Relaxed point defects in RbK2TbV2O8 (P-3m1)

Each is one defect in a periodic cell, named by the atoms that it adds and removes. Nearby atoms may have rearranged, and its site needn't be the most stable one. Unless it was free, the lattice is the bulk crystal's, which may come from another functional.

V in place of one O atom (K8O31Rb4Tb4V9, charge +5, atomic moments summing to 1.8 μB), loosely relaxed in r2SCAN:
56
Lattice="-5.9538 0 7.6366 -5.9538 0 -7.6366 0 -10.3124 0" pbc="T T T"
O -5.908 -3.519 -7.221
V -5.892 -3.457 -5.57
K -6.065 -6.999 -5.332
O -4.577 -9.329 -5.206
O -4.401 -4.143 -5.006
O -5.982 -1.794 -5.043
O -7.177 -4.435 -4.895
Tb -8.858 -5.094 -3.657
Tb -5.682 -0.136 -3.658
O -2.808 -3.389 -2.604
O -7.495 -0.859 -2.624
O -4.351 -6.322 -2.528
O -6.09 -8.453 -2.405
K -5.788 -3.361 -2.383
K -8.983 -8.73 -2.339
O -4.256 -0.906 -2.31
K -2.673 -8.765 -2.235
O -8.672 -3.468 -2.242
V -8.858 -1.749 -1.989
V -2.816 -1.828 -1.845
V -5.565 -7.049 -1.662
O -6.874 -5.854 -1.445
O -8.978 -1.474 -0.361
O -2.757 -2.025 -0.212
Rb -2.386 -4.972 -0.023
Rb -11.719 -0.147 -0.038
Rb -6.41 -0.061 0.002
Rb -9.549 -5.198 0.093
O -5.084 -7.05 0.182
O -8.811 -8.622 0.263
V -6.244 -5.481 0.305
O -5.238 -3.972 0.255
O -2.539 -8.713 0.465
V -3.74 -8.04 1.348
V -9.009 -8.624 1.908
V -5.715 -3.482 1.929
O -7.008 -4.743 1.956
O -4.56 -9.268 2.207
O -6.203 -1.913 2.226
K -8.991 -1.702 2.25
K -2.823 -1.278 2.236
O -3.114 -6.898 2.444
O -8.932 -6.977 2.459
O -7.685 -9.493 2.645
K -6.211 -7.2 2.841
O -4.487 -3.91 2.971
Tb -8.79 -5.207 3.768
Tb -5.965 -0.086 3.806
O -4.302 -1.136 4.811
O -7.177 -6.078 5.07
O -5.863 -8.61 5.153
O -4.354 -6.229 5.21
O -7.367 -0.983 5.226
K -5.846 -3.431 5.478
V -5.836 -6.965 5.764
O -5.93 -6.891 7.405

V in place of one O atom (K8O31Rb4Tb4V9, charge -1, atomic moments summing to 1.6 μB), loosely relaxed in r2SCAN:
56
Lattice="-5.9538 0 7.6366 -5.9538 0 -7.6366 0 -10.3124 0" pbc="T T T"
O -6.101 -3.493 -7.405
V -5.966 -3.371 -5.737
K -5.895 -6.882 -5.314
O -7.47 -9.411 -5.152
O -4.486 -4.09 -5.191
O -5.964 -1.726 -5.212
O -4.326 -9.265 -5.008
O -7.245 -4.238 -4.944
Tb -5.923 -10.284 -3.785
Tb -8.88 -5.155 -3.728
O -4.563 -6.014 -2.736
O -7.476 -0.997 -2.471
O -4.356 -0.927 -2.493
K -2.96 -8.659 -2.418
K -8.944 -8.637 -2.408
O -8.992 -3.371 -2.386
O -2.967 -3.389 -2.429
K -5.846 -3.346 -2.432
O -6.081 -8.63 -2.324
V -5.907 -6.906 -2.126
O -7.561 -5.98 -1.995
V -8.927 -1.729 -1.828
V -2.936 -1.742 -1.841
V -6.76 -5.691 -0.257
O -8.983 -1.716 -0.156
O -2.929 -1.649 -0.168
Rb -9.668 -4.96 -0.062
Rb -5.891 -10.235 0.01
Rb -2.831 -5.142 0.018
Rb -11.873 -0.003 -0.012
O -5.831 -4.122 0.146
O -8.975 -8.738 0.175
O -2.935 -8.521 0.194
V -8.895 -8.523 1.832
V -5.812 -3.44 1.837
V -2.91 -8.547 1.868
O -8.866 -6.818 2.26
O -5.856 -1.722 2.272
K -2.95 -1.653 2.449
K -8.859 -1.648 2.438
O -7.467 -9.306 2.499
O -4.343 -9.324 2.521
K -5.842 -6.924 2.602
O -2.843 -6.932 2.558
O -4.375 -4.166 2.595
O -7.261 -4.142 2.6
Tb -8.865 -5.099 3.723
Tb -5.924 -0.037 3.751
O -7.424 -6.153 5.106
O -4.635 -6.094 5.08
O -7.483 -0.962 5.076
O -4.349 -0.891 5.122
O -5.967 -8.558 5.18
K -5.977 -3.424 5.155
V -6.009 -6.924 5.748
O -5.985 -6.816 7.414

V in place of one O atom (K8O31Rb4Tb4V9, charge +2, atomic moments summing to 2.7 μB), loosely relaxed in r2SCAN:
56
Lattice="-5.9538 0 7.6366 -5.9538 0 -7.6366 0 -10.3124 0" pbc="T T T"
O -5.918 -3.799 -7.286
V -5.934 -3.477 -5.65
O -6.009 -1.773 -5.37
O -7.525 -9.389 -5.314
O -4.37 -9.361 -5.252
K -5.916 -6.853 -5.282
O -7.294 -4.293 -4.91
O -4.478 -4.088 -4.928
Tb -5.973 -0.037 -3.955
Tb -8.939 -5.184 -3.777
Tb -2.921 -5.123 -3.678
K -8.956 -8.965 -2.83
O -7.528 -1.015 -2.696
O -4.379 -1.015 -2.708
O -5.992 -8.602 -2.508
O -4.662 -6.005 -2.511
K -2.976 -8.641 -2.42
O -8.927 -3.439 -2.361
K -5.873 -3.453 -2.304
O -2.877 -3.388 -2.268
O -9.984 -6.306 -1.976
V -8.921 -1.744 -1.966
V -5.973 -6.985 -1.914
V -2.971 -1.681 -1.929
V -8.533 -6.953 -0.818
O -6.774 -6.533 -0.377
O -8.868 -1.553 -0.309
O -3.047 -1.397 -0.297
Rb -5.915 -0.241 -0.112
O -8.97 -8.521 0.048
O -3.067 -8.31 0.134
Rb -2.723 -5.238 0.068
Rb -8.96 -4.271 0.311
O -5.947 -3.528 0.314
V -3.003 -8.554 1.773
V -8.938 -8.541 1.824
V -5.926 -3.464 1.969
K -5.962 -6.853 2.197
O -4.395 -9.436 2.333
K -2.969 -1.721 2.282
O -7.542 -9.372 2.366
O -5.891 -1.803 2.438
K -8.916 -1.602 2.389
O -8.922 -6.966 2.516
O -3.021 -7.003 2.582
O -4.555 -4.33 2.649
O -7.381 -4.157 2.608
Tb -5.946 -0.002 3.716
O -5.797 -8.454 4.993
O -4.391 -0.988 5.024
O -7.529 -0.883 5.033
O -6.987 -5.937 5.06
K -5.964 -3.329 5.356
V -5.764 -6.922 5.793
O -6.11 -7.164 7.385
Rb -6.019 -10.244 7.52

V in place of one Tb atom (K8O32Rb4Tb3V9, charge +2), relaxed in r2SCAN:
56
Lattice="-5.9538 0 7.6366 -5.9538 0 -7.6366 0 -10.3124 0" pbc="T T T"
O -5.953 -2.996 -7.295
V -5.954 -3.212 -5.653
K -5.956 -6.761 -5.337
O -7.348 -4.11 -5.166
O -4.561 -4.108 -5.163
O -7.315 -9.537 -4.901
O -4.6 -9.538 -4.908
O -5.957 -1.576 -4.887
V -5.954 -10.307 -3.829
O -5.952 -8.751 -2.752
O -7.308 -0.776 -2.744
O -4.596 -0.776 -2.749
O -8.769 -3.279 -2.569
O -3.135 -3.279 -2.57
O -7.346 -6.213 -2.534
O -4.561 -6.212 -2.53
K -5.953 -3.511 -2.372
K -8.984 -8.577 -2.266
K -2.923 -8.577 -2.265
V -8.752 -1.627 -2.059
V -3.155 -1.627 -2.06
V -5.954 -7.095 -2.022
O -5.956 -7.264 -0.375
O -8.638 -1.565 -0.415
O -3.274 -1.566 -0.416
Rb -8.889 -5.155 -0.028
Rb -3.018 -5.149 -0.028
Rb -5.954 -0.088 -0.046
O -5.954 -3.535 0.217
O -9.268 -8.754 0.367
O -2.636 -8.756 0.368
V -5.955 -3.493 1.875
V -9.12 -8.69 2.008
V -2.791 -8.69 2.009
K -8.882 -1.739 2.22
K -3.027 -1.738 2.22
K -5.954 -6.949 2.285
O -7.641 -9.444 2.499
O -4.273 -9.443 2.494
O -9.081 -7.038 2.517
O -2.832 -7.038 2.517
O -7.377 -4.313 2.462
O -4.533 -4.311 2.464
O -5.957 -1.851 2.473
Tb -8.944 -5.159 3.793
Tb -2.964 -5.158 3.792
Tb -5.955 -0.003 3.78
O -5.953 -8.451 5.055
O -7.376 -5.991 5.136
O -4.531 -5.99 5.136
O -7.636 -0.875 5.06
O -4.269 -0.875 5.055
K -5.953 -3.378 5.329
V -5.953 -6.825 5.704
O -5.952 -6.852 7.359
Rb -5.953 -10.227 7.624

V in place of one Tb atom (K8O32Rb4Tb3V9, charge +1, atomic moments summing to 0.9 μB), loosely relaxed in r2SCAN:
56
Lattice="-5.9538 0 7.6366 -5.9538 0 -7.6366 0 -10.3124 0" pbc="T T T"
Rb -5.954 -10.225 -7.622
O -5.953 -3.035 -7.32
V -5.955 -3.219 -5.672
K -5.956 -6.819 -5.311
O -7.351 -4.113 -5.168
O -4.559 -4.113 -5.163
O -4.546 -9.511 -4.951
O -7.368 -9.508 -4.947
O -5.956 -1.593 -4.933
V -5.954 -10.311 -3.837
Tb -2.997 -5.158 -3.843
O -5.952 -8.731 -2.728
O -7.362 -0.803 -2.717
O -4.541 -0.805 -2.72
O -8.787 -3.299 -2.554
O -3.115 -3.3 -2.556
O -7.349 -6.209 -2.533
O -4.556 -6.209 -2.528
K -5.952 -3.471 -2.389
K -8.958 -8.613 -2.316
K -2.947 -8.614 -2.314
V -5.954 -7.093 -2.012
V -8.77 -1.64 -2.031
V -3.136 -1.642 -2.031
O -5.956 -7.246 -0.36
O -8.661 -1.583 -0.379
O -3.25 -1.586 -0.38
Rb -5.954 -0.087 -0.065
Rb -8.9 -5.154 -0.027
Rb -3.007 -5.149 -0.027
O -5.955 -3.536 0.209
O -9.225 -8.734 0.331
O -2.68 -8.734 0.332
V -5.955 -3.49 1.869
V -9.098 -8.675 1.98
V -2.813 -8.673 1.981
K -5.954 -6.958 2.293
K -8.904 -1.703 2.269
K -3.006 -1.701 2.268
O -7.614 -9.429 2.497
O -4.299 -9.428 2.492
O -9.065 -7.017 2.505
O -2.849 -7.014 2.505
O -7.374 -4.31 2.462
O -4.536 -4.307 2.463
O -5.957 -1.851 2.47
Tb -2.957 -5.155 3.793
Tb -5.954 -0.003 3.786
O -5.952 -8.451 5.074
O -7.373 -5.995 5.137
O -4.534 -5.993 5.137
O -7.608 -0.889 5.077
O -4.296 -0.889 5.071
K -5.954 -3.366 5.31
V -5.953 -6.825 5.715
O -5.952 -6.83 7.373

Rb in place of one Tb atom (K18O72Rb10Tb8V18, charge -2), relaxed in r2SCAN:
126
Lattice="8.9308 -5.1562 -7.6366 0 10.3124 -7.6366 8.9308 5.1562 7.6366" pbc="T T T"
O 8.937 3.206 -13.26
O 7.234 6.13 -13.253
O 10.624 6.146 -13.273
Rb 8.94 5.156 -11.462
K 8.937 1.857 -10.062
K 6.07 6.811 -10.066
K 11.798 6.809 -10.073
O 8.933 7.105 -9.665
O 7.25 4.183 -9.649
O 10.625 4.179 -9.649
V 8.932 -1.686 -9.485
V 2.992 8.592 -9.481
V 14.873 8.594 -9.479
V 5.809 3.361 -9.357
V 8.94 8.762 -9.358
V 12.067 3.363 -9.348
O 8.933 -1.704 -7.825
O 2.991 8.572 -7.82
O 14.878 8.571 -7.816
O 5.54 3.191 -7.715
O 12.331 3.198 -7.705
O 8.947 9.066 -7.713
Rb 8.937 5.154 -7.608
O 8.931 1.7 -7.462
O 5.939 6.915 -7.459
O 11.922 6.924 -7.462
V 8.936 1.687 -5.801
V 5.941 6.882 -5.797
V 11.929 6.881 -5.8
K 8.934 -1.854 -5.22
O 11.976 -1.782 -5.152
O 4.374 0.913 -5.156
O 7.529 0.878 -5.182
O 10.351 0.884 -5.187
O 13.498 0.908 -5.165
O 2.96 3.341 -5.161
O 8.934 3.316 -5.176
O 14.911 3.339 -5.167
K 5.961 3.432 -5.183
K 11.911 3.433 -5.18
O 1.431 6.016 -5.157
O 10.518 6.047 -5.201
O 13.328 6.046 -5.198
O 16.449 6.011 -5.16
O 4.544 6.05 -5.186
O 7.354 6.051 -5.199
K 8.935 8.6 -5.184
K 2.868 8.665 -5.211
K 15.001 8.664 -5.21
O 4.434 11.206 -5.172
O 7.526 11.229 -5.176
O 10.332 11.223 -5.172
O 13.419 11.224 -5.171
O 5.902 -1.779 -5.149
O 5.957 8.492 -5.144
O 11.913 8.49 -5.142
Tb 8.937 5.153 -3.877
Tb 5.964 -0.013 -3.818
Tb 11.91 -0.013 -3.824
Tb 2.979 5.173 -3.817
Tb 14.894 5.172 -3.825
Tb 5.947 10.317 -3.82
Tb 11.919 10.317 -3.819
O 7.374 4.253 -2.554
O 8.939 6.973 -2.575
O 4.392 -0.895 -2.457
O 7.519 -0.853 -2.484
O 10.363 -0.864 -2.49
O 13.476 -0.885 -2.451
K 2.976 1.727 -2.46
K 14.887 1.727 -2.46
O 5.987 1.822 -2.479
O 11.888 1.822 -2.482
O 4.568 4.25 -2.476
O 1.415 4.276 -2.464
O 10.498 4.255 -2.549
O 13.304 4.25 -2.484
O 16.45 4.275 -2.462
O 3.043 6.947 -2.494
O 14.84 6.947 -2.505
O 4.435 9.428 -2.468
O 7.532 9.4 -2.469
O 10.338 9.402 -2.464
O 13.438 9.421 -2.48
K 8.932 12.026 -2.459
O 5.956 12.135 -2.487
O 11.902 12.133 -2.485
K 8.941 1.739 -2.421
K 5.988 6.871 -2.422
K 11.889 6.872 -2.422
V 5.988 3.448 -1.867
V 11.887 3.449 -1.869
V 8.935 8.566 -1.866
O 6.091 3.509 -0.21
O 11.795 3.503 -0.212
O 8.933 8.42 -0.213
Rb 5.986 0.018 -0.002
Rb 11.881 0.02 0
Rb 3.067 5.162 -0.005
Rb 8.934 5.157 -0.006
Rb 14.808 5.161 -0.003
Rb 5.988 10.291 -0.004
Rb 11.89 10.286 -0.004
O 3.408 1.974 0.062
O 14.476 1.967 0.067
O 8.94 11.551 0.068
O 8.937 1.871 0.203
O 6.065 6.818 0.198
O 11.81 6.816 0.205
V 3.138 1.803 1.703
V 14.731 1.803 1.711
V 8.939 11.861 1.712
V 8.932 1.744 1.858
V 5.981 6.869 1.856
V 11.89 6.87 1.862
K 5.985 3.444 2.407
K 11.884 3.448 2.406
K 8.939 8.578 2.408
O 7.373 6.062 2.531
O 10.498 6.064 2.539
O 8.935 3.343 2.555
Tb 8.933 5.162 3.859
O 7.355 4.264 5.188
O 10.511 4.263 5.186
O 8.931 6.998 5.161
Rb 8.925 5.167 7.601

One interstitial H atom (HK8O32Rb4Tb4V8, charge +1), loosely relaxed in r2SCAN:
57
Lattice="-5.9538 0 7.6366 -5.9538 0 -7.6366 0 -10.3124 0" pbc="T T T"
O -6.061 -3.556 -7.418
V -5.974 -3.466 -5.759
O -7.525 -9.437 -5.464
K -5.917 -6.885 -5.264
O -4.386 -9.406 -5.237
O -4.51 -4.196 -5.185
O -6 -1.81 -5.232
O -7.322 -4.301 -5.037
Tb -5.983 0 -3.946
Tb -8.935 -5.143 -3.718
O -6.088 -8.399 -2.723
O -4.677 -6.031 -2.622
O -7.572 -0.845 -2.601
O -4.438 -0.849 -2.567
O -3.039 -3.316 -2.481
K -9.003 -8.572 -2.396
K -2.953 -8.603 -2.439
K -5.979 -3.414 -2.386
O -8.927 -3.325 -2.433
O -7.412 -6.029 -2.159
V -5.959 -6.9 -1.904
V -8.935 -1.671 -1.897
V -3.044 -1.671 -1.91
O -3.085 -1.63 -0.25
O -5.529 -7.213 -0.236
O -8.863 -1.596 -0.237
Rb -11.799 -0.035 -0.061
H -4.496 -7.712 -0.029
Rb -9.115 -5.111 0.038
Rb -2.885 -4.987 0.03
Rb -6.075 -0.144 -0.036
O -8.855 -8.507 0.187
O -3.382 -8.254 0.204
O -5.863 -3.513 0.227
V -8.914 -8.571 1.844
V -3.009 -8.551 1.871
V -5.916 -3.467 1.885
K -6.004 -6.854 2.401
K -8.932 -1.717 2.378
K -2.987 -1.711 2.366
O -7.513 -9.401 2.459
O -8.926 -6.961 2.509
O -7.344 -4.265 2.483
O -4.516 -4.275 2.545
O -5.931 -1.822 2.458
O -4.329 -9.393 2.566
O -2.878 -7.039 2.68
Tb -8.923 -5.121 3.806
Tb -5.985 -0.014 3.809
O -6.002 -8.487 5.113
O -7.564 -0.886 5.13
O -7.429 -6.053 5.194
O -4.598 -6.038 5.187
K -5.982 -3.415 5.239
O -4.433 -0.917 5.161
V -6.007 -6.876 5.776
O -6.009 -6.936 7.433

One interstitial H atom (HK8O32Rb4Tb4V8, charge -1), relaxed in r2SCAN:
57
Lattice="-5.9538 0 7.6366 -5.9538 0 -7.6366 0 -10.3124 0" pbc="T T T"
O -5.999 -3.288 -7.478
V -5.953 -3.346 -5.815
O -4.516 -4.157 -5.287
K -5.967 -6.839 -5.233
O -7.349 -4.185 -5.203
O -5.946 -1.738 -5.133
O -7.512 -9.368 -4.968
O -4.289 -9.325 -4.758
Tb -8.886 -5.193 -3.857
Tb -5.96 -10.31 -3.666
O -4.693 -6.171 -2.913
O -7.31 -5.943 -2.569
O -2.957 -3.382 -2.571
O -9.021 -3.311 -2.606
K -5.945 -3.549 -2.426
O -7.58 -0.908 -2.399
K -3.058 -8.539 -2.294
O -4.47 -1.037 -2.347
K -8.922 -8.566 -2.235
O -5.888 -8.596 -2.231
V -2.984 -1.788 -1.867
V -9 -1.746 -1.852
V -5.981 -6.915 -1.761
H -7.319 -7.352 -0.689
O -5.2 -6.536 -0.332
O -8.983 -1.92 -0.2
O -2.876 -1.874 -0.209
Rb -8.996 -5.04 -0.104
Rb -2.826 -5.043 -0.048
Rb -0.115 -0.041 0.027
Rb -5.964 -0.177 0.054
O -5.932 -3.232 0.189
O -9.369 -9.003 0.318
O -2.796 -8.828 0.275
V -5.943 -3.422 1.843
V -8.981 -8.653 1.894
V -2.943 -8.635 1.917
K -5.988 -6.867 2.112
O -8.892 -6.945 2.215
O -7.478 -9.402 2.383
O -2.972 -6.962 2.379
O -7.359 -4.278 2.365
O -4.528 -4.257 2.4
K -8.925 -1.73 2.411
K -2.984 -1.74 2.427
O -4.384 -9.426 2.5
O -5.957 -1.842 2.596
Tb -9.007 -5.226 3.709
Tb -5.981 -10.279 3.839
O -7.399 -6.073 5.046
O -4.566 -6.068 5.08
O -7.608 -0.878 5.107
O -6 -8.507 5.209
K -5.979 -3.453 5.155
O -4.453 -0.879 5.233
V -5.99 -6.842 5.71
O -6.021 -6.718 7.37

One interstitial H atom (HK8O32Rb4Tb4V8, atomic moments summing to 0.9 μB), loosely relaxed in r2SCAN:
57
Lattice="-5.9538 0 7.6366 -5.9538 0 -7.6366 0 -10.3124 0" pbc="T T T"
O -6.056 -3.544 -7.439
V -5.97 -3.454 -5.777
O -7.509 -9.452 -5.425
O -4.374 -9.411 -5.235
K -5.94 -6.893 -5.212
O -4.509 -4.194 -5.204
O -5.978 -1.802 -5.246
O -7.33 -4.269 -5.058
Tb -5.995 -10.278 -3.926
Tb -3.003 -5.139 -3.811
Tb -8.917 -5.167 -3.729
O -6.078 -8.44 -2.701
O -4.64 -5.996 -2.601
O -7.574 -0.878 -2.594
O -4.434 -0.865 -2.56
O -3.008 -3.308 -2.491
K -8.973 -8.558 -2.433
K -2.993 -8.578 -2.449
K -5.979 -3.442 -2.402
O -8.953 -3.33 -2.421
O -7.432 -6.009 -2.232
V -5.964 -6.89 -1.884
V -8.942 -1.681 -1.881
V -3.032 -1.669 -1.906
O -5.522 -7.2 -0.194
O -8.865 -1.599 -0.219
O -3.069 -1.641 -0.243
Rb -11.817 -0.007 -0.051
H -4.499 -7.713 -0.023
Rb -9.077 -5.141 0.022
Rb -2.925 -5.032 0.022
Rb -6.046 -0.097 -0.045
O -8.873 -8.51 0.174
O -3.378 -8.276 0.181
O -5.893 -3.496 0.216
V -8.91 -8.574 1.835
V -3.006 -8.562 1.858
V -5.931 -3.468 1.879
O -7.507 -9.404 2.446
K -5.97 -6.866 2.423
K -8.932 -1.718 2.397
K -2.986 -1.695 2.378
O -8.922 -6.965 2.498
O -7.348 -4.275 2.488
O -4.523 -4.263 2.532
O -5.957 -1.828 2.468
O -4.344 -9.43 2.558
O -2.897 -7.016 2.663
Tb -5.965 -0.001 3.796
O -6.002 -8.484 5.123
O -7.561 -0.869 5.131
O -7.425 -6.053 5.201
O -4.607 -6.036 5.186
K -5.983 -3.416 5.218
O -4.438 -0.919 5.174
V -6.007 -6.876 5.789
O -5.998 -6.935 7.45

N in place of one O atom (K8NO31Rb4Tb4V8, charge +1), loosely relaxed in r2SCAN:
56
Lattice="-5.9538 0 7.6366 -5.9538 0 -7.6366 0 -10.3124 0" pbc="T T T"
O -5.818 -3.781 -7.324
V -5.937 -3.477 -5.693
O -5.863 -1.766 -5.397
O -7.493 -9.377 -5.348
K -5.99 -6.858 -5.217
O -7.435 -4.111 -5.081
O -4.634 -4.279 -4.853
Tb -5.92 -10.295 -4.045
Tb -8.973 -5.097 -3.758
Tb -3.063 -5.169 -3.517
O -7.473 -0.956 -2.776
O -4.301 -0.864 -2.768
O -5.969 -8.488 -2.721
O -7.372 -6.103 -2.561
K -8.966 -8.59 -2.457
K -3.004 -8.57 -2.378
K -5.982 -3.508 -2.254
O -8.918 -3.348 -2.323
O -3.067 -3.372 -2.217
O -4.625 -6.14 -1.97
V -8.845 -1.652 -1.952
V -2.997 -1.66 -1.928
V -6.139 -7.016 -1.789
O -8.691 -1.376 -0.319
O -3.112 -1.344 -0.298
N -6.809 -7.458 -0.155
O -11.713 -7.135 -0.18
Rb -0.155 -10.262 -0.133
Rb -5.855 -0.119 -0.11
O -8.07 -7.975 0.123
Rb -9.006 -5.021 0.114
O -3.115 -8.336 0.2
Rb -2.888 -5.199 0.164
O -6.244 -3.706 0.355
V -3.002 -8.542 1.843
V -8.768 -8.428 1.786
O -10.233 -9.299 1.969
V -6.078 -3.484 1.994
K -8.93 -1.668 2.287
K -2.996 -1.7 2.298
O -4.373 -9.429 2.444
O -6.018 -1.79 2.382
O -7.543 -9.339 2.523
K -5.895 -6.83 2.462
O -3 -6.971 2.599
O -4.608 -4.228 2.557
O -8.937 -6.978 2.684
O -7.436 -4.216 2.812
Tb -5.918 -0.035 3.779
O -5.957 -8.486 5.052
O -7.46 -1.017 5.095
O -4.34 -0.893 5.088
O -4.581 -6.031 5.19
O -7.407 -6.087 5.392
K -5.962 -3.458 5.352
V -5.935 -6.919 5.817

N in place of one O atom (K8NO31Rb4Tb4V8, charge +3), loosely relaxed in r2SCAN:
56
Lattice="-5.9538 0 7.6366 -5.9538 0 -7.6366 0 -10.3124 0" pbc="T T T"
O -5.935 -3.644 -7.326
V -5.967 -3.484 -5.672
O -4.476 -9.361 -5.394
K -5.934 -6.903 -5.311
O -6.078 -1.798 -5.248
O -7.308 -4.376 -5.001
O -4.545 -4.179 -4.974
Tb -5.934 -0.02 -4.009
O -4.379 -0.958 -2.811
O -7.553 -0.8 -2.684
K -2.641 -8.722 -2.457
O -8.809 -3.378 -2.486
K -8.987 -8.676 -2.38
K -5.916 -3.393 -2.42
O -2.958 -3.377 -2.37
O -5.657 -8.58 -2.324
O -4.233 -6.227 -2.154
V -8.887 -1.704 -1.998
V -3.029 -1.69 -1.966
V -5.126 -7.362 -1.305
N -6.748 -6.29 -1.257
O -8.873 -1.597 -0.341
O -3.216 -1.472 -0.333
O -6.646 -6.709 -0.093
Rb -6.104 -0.356 -0.087
Rb -11.753 -0.137 -0.127
O -3.975 -8.003 0.013
Rb -2.595 -4.984 0.018
Rb -9.176 -4.909 0.095
O -8.654 -8.415 0.209
O -6.039 -3.526 0.165
V -3.203 -8.457 1.665
V -6.003 -3.471 1.821
O -1.744 -9.3 1.878
V -8.932 -8.55 1.851
K -8.943 -1.696 2.3
K -3.009 -1.63 2.253
O -4.405 -9.367 2.432
O -4.584 -4.305 2.44
O -5.971 -1.832 2.378
O -3.014 -7.008 2.546
K -6.059 -6.904 2.543
O -7.411 -4.243 2.462
O -7.605 -9.409 2.574
O -8.998 -6.976 2.585
Tb -3.131 -5.062 3.765
Tb -5.976 -0.068 3.765
Tb -8.854 -5.133 3.86
O -7.141 -6.021 5.018
O -4.39 -1.004 5.024
O -5.847 -8.519 5.085
O -7.503 -0.948 5.132
O -4.315 -6.155 5.298
K -5.974 -3.384 5.303
V -5.835 -6.907 5.752
O -6.071 -6.955 7.391

N in place of one O atom (K8NO31Rb4Tb4V8, atomic moments summing to 0.6 μB), loosely relaxed in r2SCAN:
56
Lattice="-5.9538 0 7.6366 -5.9538 0 -7.6366 0 -10.3124 0" pbc="T T T"
O -5.95 -3.466 -7.449
V -5.952 -3.456 -5.787
O -7.526 -9.415 -5.195
O -4.382 -9.423 -5.22
K -5.959 -6.898 -5.243
O -7.365 -4.26 -5.169
O -4.548 -4.27 -5.156
O -5.951 -1.828 -5.181
Tb -5.95 0 -3.851
O -5.945 -8.508 -2.572
O -7.387 -6.08 -2.498
O -8.93 -3.343 -2.494
O -2.97 -3.342 -2.494
O -7.52 -0.906 -2.505
O -4.384 -0.908 -2.502
K -8.924 -8.594 -2.43
K -2.981 -8.595 -2.425
O -4.508 -6.055 -2.423
K -5.955 -3.42 -2.416
V -5.949 -6.873 -1.927
V -8.927 -1.715 -1.878
V -2.976 -1.715 -1.876
N -5.987 -6.931 -0.183
O -8.929 -1.713 -0.217
O -2.971 -1.722 -0.215
Rb -5.953 -10.252 -0.031
Rb -8.924 -5.149 -0.01
Rb -2.925 -5.112 -0.001
O -2.996 -8.576 0.183
O -8.875 -8.541 0.184
O -5.959 -3.404 0.189
V -8.922 -8.585 1.847
V -2.983 -8.59 1.845
V -5.956 -3.43 1.847
K -8.929 -1.713 2.393
K -2.979 -1.712 2.396
O -7.523 -9.402 2.478
O -4.387 -9.407 2.469
O -8.946 -6.972 2.5
O -2.977 -6.967 2.474
K -5.95 -6.877 2.502
O -7.366 -4.249 2.463
O -4.544 -4.247 2.457
O -5.956 -1.812 2.485
Tb -5.952 -10.311 3.808
Tb -2.986 -5.151 3.804
Tb -8.918 -5.147 3.809
O -5.95 -8.495 5.146
O -7.52 -0.9 5.148
O -4.385 -0.903 5.145
O -7.356 -6.055 5.155
O -4.548 -6.055 5.154
K -5.949 -3.426 5.216
V -5.951 -6.874 5.779
O -5.952 -6.885 7.439
Rb -5.963 -0.016 7.615

N in place of one O atom (K8NO31Rb4Tb4V8, charge +2, atomic moments summing to 0.7 μB), loosely relaxed in r2SCAN:
56
Lattice="-5.9538 0 7.6366 -5.9538 0 -7.6366 0 -10.3124 0" pbc="T T T"
O -5.856 -3.806 -7.307
V -5.941 -3.48 -5.679
O -5.871 -1.763 -5.398
O -7.486 -9.353 -5.336
K -6.012 -6.841 -5.272
O -7.42 -4.119 -5.037
O -4.62 -4.275 -4.861
Tb -5.941 -0.02 -4.05
Tb -3.017 -5.134 -3.549
O -7.476 -0.936 -2.756
O -4.322 -0.864 -2.753
O -5.971 -8.483 -2.651
K -9.01 -8.609 -2.524
O -7.365 -6.101 -2.489
K -2.952 -8.598 -2.358
K -5.98 -3.48 -2.275
O -8.921 -3.34 -2.327
O -3.067 -3.375 -2.23
O -4.649 -6.145 -1.993
V -3 -1.66 -1.939
V -8.854 -1.647 -1.946
V -6.116 -7.009 -1.814
O -8.711 -1.393 -0.309
O -3.087 -1.343 -0.309
O -11.695 -7.167 -0.191
Rb -0.171 -10.275 -0.143
Rb -5.828 -0.223 -0.1
O -8.064 -7.971 0.021
N -6.827 -7.464 -0.011
Rb -9.064 -4.919 0.121
O -3.13 -8.306 0.206
Rb -2.856 -5.168 0.167
O -6.22 -3.723 0.332
V -3.001 -8.524 1.847
V -8.784 -8.439 1.788
O -10.232 -9.294 2.002
V -6.058 -3.49 1.97
K -8.925 -1.677 2.299
K -2.989 -1.701 2.29
O -4.37 -9.414 2.449
O -6.001 -1.798 2.359
O -7.557 -9.352 2.482
O -4.593 -4.233 2.545
O -2.983 -6.962 2.621
K -5.872 -6.826 2.565
O -8.936 -6.989 2.652
O -7.421 -4.222 2.786
Tb -5.91 -0.048 3.771
Tb -3.039 -5.081 3.878
O -5.97 -8.484 5.027
O -7.478 -1.011 5.061
O -4.348 -0.89 5.092
O -4.582 -6.036 5.186
O -7.414 -6.097 5.387
K -5.963 -3.438 5.366
V -5.937 -6.928 5.812
